Relaxed surfaces of Pd4Se (P-421c)

Miller indices refer to the conventional cell with roughly a = 5.3 Å, c = 5.7 Å. A slab's termination, or an adsorbate's site, needn't be the most stable one. Unless it was free, the lattice is the bulk crystal's, which may come from another functional.

A (112) slab with S added as an adsorbate (32 Pd, 1 S and 8 Se atoms), relaxed in r2SCAN with the first 20 atoms held:
41
Lattice="7.4557 0 0 0 9.3796 0 0 0 22.0842" pbc="T T F"
Se 7.414 4.644 5.86
Se 0.041 9.333 5.86
Pd 4.362 2.963 6.217
Pd 3.094 7.653 6.217
Pd 2.261 0.935 6.358
Pd 5.195 5.624 6.358
Pd 7.044 2.324 6.563
Pd 0.411 7.014 6.563
Pd 5.23 0.118 6.903
Pd 2.225 4.807 6.903
Se 3.728 1.727 8.152
Se 3.728 6.416 8.152
Pd 0.516 0.01 8.346
Pd 6.939 4.7 8.346
Pd 1.482 2.675 8.544
Pd 5.973 7.365 8.544
Pd 4.244 4.093 8.809
Pd 3.212 8.783 8.809
Pd 5.973 1.854 9.17
Pd 1.482 6.544 9.17
Se 7.443 3.506 10.438
Se 0.017 8.193 10.385
Pd 3.287 1.689 10.629
Pd 4.164 6.408 10.629
Pd 2.236 4.406 10.804
Pd 5.193 9.039 10.778
Pd 0.545 1.194 10.97
Pd 6.91 5.889 10.969
Pd 5.184 3.703 11.462
Pd 2.254 8.361 11.451
Pd 5.891 1.437 12.835
Se 3.608 0.572 12.936
Pd 0.331 3.452 12.854
Se 3.796 5.23 12.865
Pd 6.934 8.279 12.86
Pd 1.495 6.115 13.005
Pd 3.002 2.941 13.129
Pd 4.286 7.615 13.196
Pd 1.246 0.869 13.522
Pd 6.155 5.53 13.577
S 0.11 6.987 14.572

A (112) slab with S added as an adsorbate (32 Pd, 1 S and 8 Se atoms), relaxed in r2SCAN with the first 20 atoms held:
41
Lattice="7.4557 0 0 0 9.3796 0 0 0 22.0842" pbc="T T F"
Se 7.414 4.644 5.86
Se 0.041 9.333 5.86
Pd 4.362 2.963 6.217
Pd 3.094 7.653 6.217
Pd 2.261 0.935 6.358
Pd 5.195 5.624 6.358
Pd 7.044 2.324 6.563
Pd 0.411 7.014 6.563
Pd 5.23 0.118 6.903
Pd 2.225 4.807 6.903
Se 3.728 1.727 8.152
Se 3.728 6.416 8.152
Pd 0.516 0.01 8.346
Pd 6.939 4.7 8.346
Pd 1.482 2.675 8.544
Pd 5.973 7.365 8.544
Pd 4.244 4.093 8.809
Pd 3.212 8.783 8.809
Pd 5.973 1.854 9.17
Pd 1.482 6.544 9.17
Se 0.103 8.215 10.399
Se 7.274 3.518 10.453
Pd 3.372 1.727 10.69
Pd 2.143 4.334 10.651
Pd 4.053 6.413 10.715
Pd 5.269 9.032 10.702
Pd 0.559 1.247 11.025
Pd 6.876 5.929 10.952
Pd 5.019 3.856 11.534
Pd 2.404 8.491 11.523
Pd 1.577 6.02 12.734
Pd 5.653 1.48 12.848
Pd 7.363 8.208 12.83
Pd 0.074 3.656 12.857
Se 3.212 0.924 13.03
Pd 2.798 3.341 13.129
Se 3.942 5.661 13.074
Pd 4.623 8.173 13.299
Pd 6.261 5.875 13.586
Pd 0.914 1.243 13.771
S 6.462 0.08 14.489

A (112) slab (32 Pd and 8 Se atoms), relaxed in r2SCAN with the first 20 atoms held:
40
Lattice="7.4557 0 0 0 9.3796 0 0 0 22.0842" pbc="T T F"
Se 7.414 4.644 5.86
Se 0.041 9.333 5.86
Pd 4.362 2.963 6.217
Pd 3.094 7.653 6.217
Pd 2.261 0.935 6.358
Pd 5.195 5.624 6.358
Pd 7.044 2.324 6.563
Pd 0.411 7.014 6.563
Pd 5.23 0.118 6.903
Pd 2.225 4.807 6.903
Se 3.728 1.727 8.152
Se 3.728 6.416 8.152
Pd 0.516 0.01 8.346
Pd 6.939 4.7 8.346
Pd 1.482 2.675 8.544
Pd 5.973 7.365 8.544
Pd 4.244 4.093 8.809
Pd 3.212 8.783 8.809
Pd 5.973 1.854 9.17
Pd 1.482 6.544 9.17
Se 7.294 3.556 10.461
Se 0.16 8.247 10.46
Pd 3.44 1.727 10.734
Pd 2.151 4.325 10.666
Pd 4.018 6.412 10.735
Pd 5.302 9.012 10.664
Pd 0.621 1.295 10.926
Pd 6.838 5.984 10.923
Pd 2.368 8.556 11.548
Pd 5.088 3.869 11.552
Pd 5.895 1.392 12.705
Pd 1.556 6.081 12.712
Pd 0.161 3.613 12.872
Pd 7.295 8.306 12.871
Se 3.531 0.892 13.104
Pd 2.874 3.308 13.111
Se 3.919 5.584 13.113
Pd 4.583 7.998 13.109
Pd 1.169 1.174 13.539
Pd 6.283 5.862 13.535
